Relaxed surfaces of WO3 (P-3)

Miller indices refer to the conventional cell with roughly a = 12.4 Å, c = 3.9 Å. A slab's termination, or an adsorbate's site, needn't be the most stable one. Unless it was free, the lattice is the bulk crystal's, which may come from another functional.

A (0001) slab with H2O added as an adsorbate (2 H, 37 O and 12 W atoms), relaxed in r2SCAN with the first 21 atoms held:
51
Lattice="12.3093 0 0 -6.1547 10.6602 0 0 0 22.7066" pbc="T T F"
O 1.922 6.15 5.949
O 6.231 1.412 5.963
O -1.83 5.988 5.965
W 6.304 1.451 7.644
W -1.749 5.92 7.645
W 1.903 6.202 7.631
O 4.825 2.781 7.947
O 7.505 2.857 7.919
O 0.051 5.563 7.915
O 1.285 7.942 7.924
O 9.749 4.246 7.995
O 3.776 6.289 7.986
O -1.326 7.86 7.976
O 1.19 10.575 8.001
O 2.465 4.279 8.059
O 6.114 5.051 8.066
O 8.589 6.357 8.063
O -1.208 10.649 8.069
W 4.253 4.451 8.48
W 7.89 4.705 8.483
W -0.145 9.186 8.466
O 6.243 1.573 10.021
O -1.757 6.062 9.985
O 1.834 6.226 10.057
O 4.341 4.406 10.2
O 7.875 4.622 10.201
O -0.121 9.119 10.187
W 6.308 1.486 11.742
W -1.749 5.968 11.703
W 1.91 6.227 11.785
O 7.366 0.022 12.122
O -2.447 4.311 12.126
O 0.01 5.619 12.085
O 3.73 6.373 12.09
O 4.972 0.102 12.234
O 7.492 2.802 12.235
O 2.409 4.344 12.155
O -3.607 6.426 12.226
O 1.325 7.946 12.164
O 4.88 2.72 12.308
O 6.112 5.095 12.293
O -1.364 7.817 12.277
W 4.251 4.464 12.532
W -0.152 9.21 12.54
W 7.911 4.747 12.568
O 1.802 6.18 14.135
O 4.157 4.586 14.226
O -0.015 9.197 14.227
O 7.991 4.672 14.25
H 1.755 7.049 14.548
H 2.539 5.7 14.55

A (0001) slab with H2O added as an adsorbate (2 H, 37 O and 12 W atoms), relaxed in r2SCAN with the first 21 atoms held:
51
Lattice="12.3093 0 0 -6.1547 10.6602 0 0 0 22.7066" pbc="T T F"
O 1.922 6.15 5.949
O 6.231 1.412 5.963
O -1.83 5.988 5.965
W 6.304 1.451 7.644
W -1.749 5.92 7.645
W 1.903 6.202 7.631
O 4.825 2.781 7.947
O 7.505 2.857 7.919
O 0.051 5.563 7.915
O 1.285 7.942 7.924
O 9.749 4.246 7.995
O 3.776 6.289 7.986
O -1.326 7.86 7.976
O 1.19 10.575 8.001
O 2.465 4.279 8.059
O 6.114 5.051 8.066
O 8.589 6.357 8.063
O -1.208 10.649 8.069
W 4.253 4.451 8.48
W 7.89 4.705 8.483
W -0.145 9.186 8.466
O 6.24 1.563 10.02
O 1.855 6.272 9.989
O -1.741 6.011 10.058
O 4.317 4.424 10.2
O 7.844 4.599 10.201
O -0.084 9.12 10.185
W 6.262 1.481 11.741
W 1.879 6.227 11.709
W -1.752 5.92 11.786
O 9.81 4.271 12.112
O 0.057 5.604 12.088
O -3.675 6.403 12.115
O 7.326 0.024 12.164
O 4.924 0.089 12.19
O 7.433 2.806 12.244
O 2.347 4.364 12.183
O 3.662 6.372 12.181
O -1.381 7.841 12.186
O 1.31 7.894 12.247
O 4.824 2.707 12.28
O 6.05 5.092 12.318
W 7.855 4.758 12.514
W -0.192 9.21 12.532
W 4.195 4.444 12.582
O -1.747 5.992 14.129
O 8.034 4.747 14.208
O -0.182 9.18 14.225
O 4.156 4.475 14.266
H -2.548 5.603 14.524
H -1.645 6.879 14.496

A (0001) slab with H2O added as an adsorbate (2 H, 37 O and 12 W atoms), relaxed in r2SCAN with the first 21 atoms held:
51
Lattice="12.3093 0 0 -6.1547 10.6602 0 0 0 22.7066" pbc="T T F"
O 1.922 6.15 5.949
O 6.231 1.412 5.963
O -1.83 5.988 5.965
W 6.304 1.451 7.644
W -1.749 5.92 7.645
W 1.903 6.202 7.631
O 4.825 2.781 7.947
O 7.505 2.857 7.919
O 0.051 5.563 7.915
O 1.285 7.942 7.924
O 9.749 4.246 7.995
O 3.776 6.289 7.986
O -1.326 7.86 7.976
O 1.19 10.575 8.001
O 2.465 4.279 8.059
O 6.114 5.051 8.066
O 8.589 6.357 8.063
O -1.208 10.649 8.069
W 4.253 4.451 8.48
W 7.89 4.705 8.483
W -0.145 9.186 8.466
O -1.73 6.036 10.001
O 1.83 6.245 10.011
O 6.258 1.534 10.074
O 4.307 4.445 10.199
O 7.876 4.644 10.2
O -0.095 9.07 10.186
W -1.746 5.937 11.72
W 1.882 6.202 11.731
W 6.321 1.469 11.804
O 4.933 0.029 12.115
O -2.448 4.294 12.141
O 0.028 5.588 12.14
O 1.201 10.625 12.116
O 4.831 2.733 12.194
O 7.505 2.838 12.153
O 2.361 4.361 12.22
O -3.598 6.411 12.218
O 3.666 6.377 12.173
O 6.082 5.108 12.287
O -1.369 7.778 12.301
O 1.306 7.861 12.276
W -0.185 9.202 12.518
W 4.234 4.445 12.553
W 7.88 4.743 12.551
O 6.248 1.477 14.149
O 4.246 4.411 14.246
O 7.951 4.648 14.234
O -0.124 9.335 14.215
H 6.122 0.6 14.55
H 5.615 2.084 14.551

A (0001) slab with NH3 added as an adsorbate (3 H, 1 N, 36 O and 12 W atoms), relaxed in r2SCAN with the first 21 atoms held:
52
Lattice="12.3093 0 0 -6.1547 10.6602 0 0 0 22.7066" pbc="T T F"
O 1.922 6.15 5.949
O 6.231 1.412 5.963
O -1.83 5.988 5.965
W 6.304 1.451 7.644
W -1.749 5.92 7.645
W 1.903 6.202 7.631
O 4.825 2.781 7.947
O 7.505 2.857 7.919
O 0.051 5.563 7.915
O 1.285 7.942 7.924
O 9.749 4.246 7.995
O 3.776 6.289 7.986
O -1.326 7.86 7.976
O 1.19 10.575 8.001
O 2.465 4.279 8.059
O 6.114 5.051 8.066
O 8.589 6.357 8.063
O -1.208 10.649 8.069
W 4.253 4.451 8.48
W 7.89 4.705 8.483
W -0.145 9.186 8.466
O 6.255 1.569 10.017
O -1.746 6.06 9.976
O 1.836 6.198 10.073
O 4.341 4.412 10.2
O 7.879 4.621 10.202
O -0.124 9.125 10.187
W 6.32 1.486 11.737
W -1.748 5.973 11.694
W 1.923 6.23 11.811
O 7.378 0.022 12.123
O -2.439 4.314 12.124
O 0.004 5.619 12.108
O 3.735 6.377 12.133
O 1.335 7.963 12.127
O 4.985 0.102 12.237
O 7.505 2.803 12.231
O 2.422 4.336 12.174
O -3.602 6.427 12.219
O 4.891 2.712 12.291
O 6.122 5.096 12.285
O -1.362 7.822 12.264
W 4.263 4.454 12.541
W -0.139 9.208 12.528
W 7.916 4.746 12.562
O 4.218 4.537 14.235
O 7.998 4.674 14.246
N 1.722 6.181 14.178
O -0.001 9.164 14.217
H 1.125 5.41 14.457
H 1.312 7.04 14.536
H 2.619 6.038 14.638

A (0001) slab with NH3 added as an adsorbate (3 H, 1 N, 36 O and 12 W atoms), relaxed in r2SCAN with the first 21 atoms held:
52
Lattice="12.3093 0 0 -6.1547 10.6602 0 0 0 22.7066" pbc="T T F"
O 1.922 6.15 5.949
O 6.231 1.412 5.963
O -1.83 5.988 5.965
W 6.304 1.451 7.644
W -1.749 5.92 7.645
W 1.903 6.202 7.631
O 4.825 2.781 7.947
O 7.505 2.857 7.919
O 0.051 5.563 7.915
O 1.285 7.942 7.924
O 9.749 4.246 7.995
O 3.776 6.289 7.986
O -1.326 7.86 7.976
O 1.19 10.575 8.001
O 2.465 4.279 8.059
O 6.114 5.051 8.066
O 8.589 6.357 8.063
O -1.208 10.649 8.069
W 4.253 4.451 8.48
W 7.89 4.705 8.483
W -0.145 9.186 8.466
O -1.729 6.036 9.998
O 1.833 6.232 10.002
O 6.247 1.509 10.083
O 4.307 4.451 10.198
O 7.88 4.648 10.201
O -0.1 9.074 10.186
W -1.737 5.932 11.716
W 1.89 6.189 11.722
W 6.33 1.449 11.822
O 7.532 2.825 12.124
O -2.437 4.284 12.128
O 0.035 5.577 12.135
O 1.217 10.605 12.125
O 4.95 0.027 12.18
O 4.828 2.731 12.161
O 2.365 4.351 12.218
O -3.589 6.396 12.234
O 3.674 6.367 12.161
O 6.095 5.098 12.277
O -1.362 7.769 12.293
O 1.32 7.848 12.265
W 4.242 4.433 12.538
W 7.889 4.725 12.535
W -0.166 9.183 12.536
N 6.273 1.579 14.197
O 4.266 4.396 14.232
O 7.953 4.578 14.22
O -0.091 9.25 14.23
H 5.58 2.253 14.511
H 6.067 0.688 14.643
H 7.169 1.897 14.553

A (0001) slab with NH3 added as an adsorbate (3 H, 1 N, 36 O and 12 W atoms), relaxed in r2SCAN with the first 21 atoms held:
52
Lattice="12.3093 0 0 -6.1547 10.6602 0 0 0 22.7066" pbc="T T F"
O 1.922 6.15 5.949
O 6.231 1.412 5.963
O -1.83 5.988 5.965
W 6.304 1.451 7.644
W -1.749 5.92 7.645
W 1.903 6.202 7.631
O 4.825 2.781 7.947
O 7.505 2.857 7.919
O 0.051 5.563 7.915
O 1.285 7.942 7.924
O 9.749 4.246 7.995
O 3.776 6.289 7.986
O -1.326 7.86 7.976
O 1.19 10.575 8.001
O 2.465 4.279 8.059
O 6.114 5.051 8.066
O 8.589 6.357 8.063
O -1.208 10.649 8.069
W 4.253 4.451 8.48
W 7.89 4.705 8.483
W -0.145 9.186 8.466
O 6.23 1.558 10.016
O 1.849 6.26 9.979
O -1.746 6.002 10.072
O 4.313 4.419 10.2
O 7.849 4.604 10.201
O -0.08 9.126 10.185
W 6.256 1.472 11.737
W 1.881 6.22 11.7
W -1.758 5.908 11.809
O 9.804 4.252 12.125
O 0.064 5.588 12.095
O -1.382 7.848 12.148
O 7.323 0.017 12.154
O 4.92 0.086 12.201
O 7.43 2.792 12.239
O 2.352 4.364 12.192
O -3.662 6.393 12.173
O 3.665 6.371 12.162
O 1.311 7.884 12.24
O 4.821 2.705 12.28
O 6.052 5.088 12.293
W 7.854 4.737 12.528
W -0.196 9.202 12.518
W 4.206 4.446 12.575
O 7.967 4.693 14.221
N -1.658 6.007 14.183
O -0.18 9.144 14.213
O 4.174 4.49 14.261
H -1.043 5.28 14.534
H -1.292 6.9 14.5
H -2.565 5.864 14.62

A (0001) slab (36 O and 12 W atoms), relaxed in r2SCAN with the first 21 atoms held:
48
Lattice="12.3093 0 0 -6.1547 10.6602 0 0 0 22.7066" pbc="T T F"
O 1.922 6.15 5.949
O 6.231 1.412 5.963
O -1.83 5.988 5.965
W 6.304 1.451 7.644
W -1.749 5.92 7.645
W 1.903 6.202 7.631
O 4.825 2.781 7.947
O 7.505 2.857 7.919
O 0.051 5.563 7.915
O 1.285 7.942 7.924
O 9.749 4.246 7.995
O 3.776 6.289 7.986
O -1.326 7.86 7.976
O 1.19 10.575 8.001
O 2.465 4.279 8.059
O 6.114 5.051 8.066
O 8.589 6.357 8.063
O -1.208 10.649 8.069
W 4.253 4.451 8.48
W 7.89 4.705 8.483
W -0.145 9.186 8.466
O 6.246 1.564 10.024
O -1.733 6.047 10.009
O 1.829 6.246 10.011
O 4.313 4.421 10.2
O 7.875 4.621 10.202
O -0.103 9.104 10.187
W 6.29 1.481 11.745
W -1.748 5.963 11.727
W 1.889 6.216 11.731
O 7.351 0.017 12.14
O -2.449 4.311 12.148
O 0.027 5.616 12.144
O 4.952 0.093 12.212
O 7.468 2.808 12.235
O 2.366 4.379 12.225
O -3.607 6.423 12.215
O 3.677 6.389 12.151
O 4.858 2.725 12.287
O 6.091 5.105 12.294
O -1.363 7.81 12.293
O 1.316 7.886 12.264
W 4.239 4.465 12.579
W 7.891 4.75 12.565
W -0.163 9.217 12.568
O 7.972 4.682 14.245
O -0.089 9.254 14.249
O 4.219 4.518 14.261
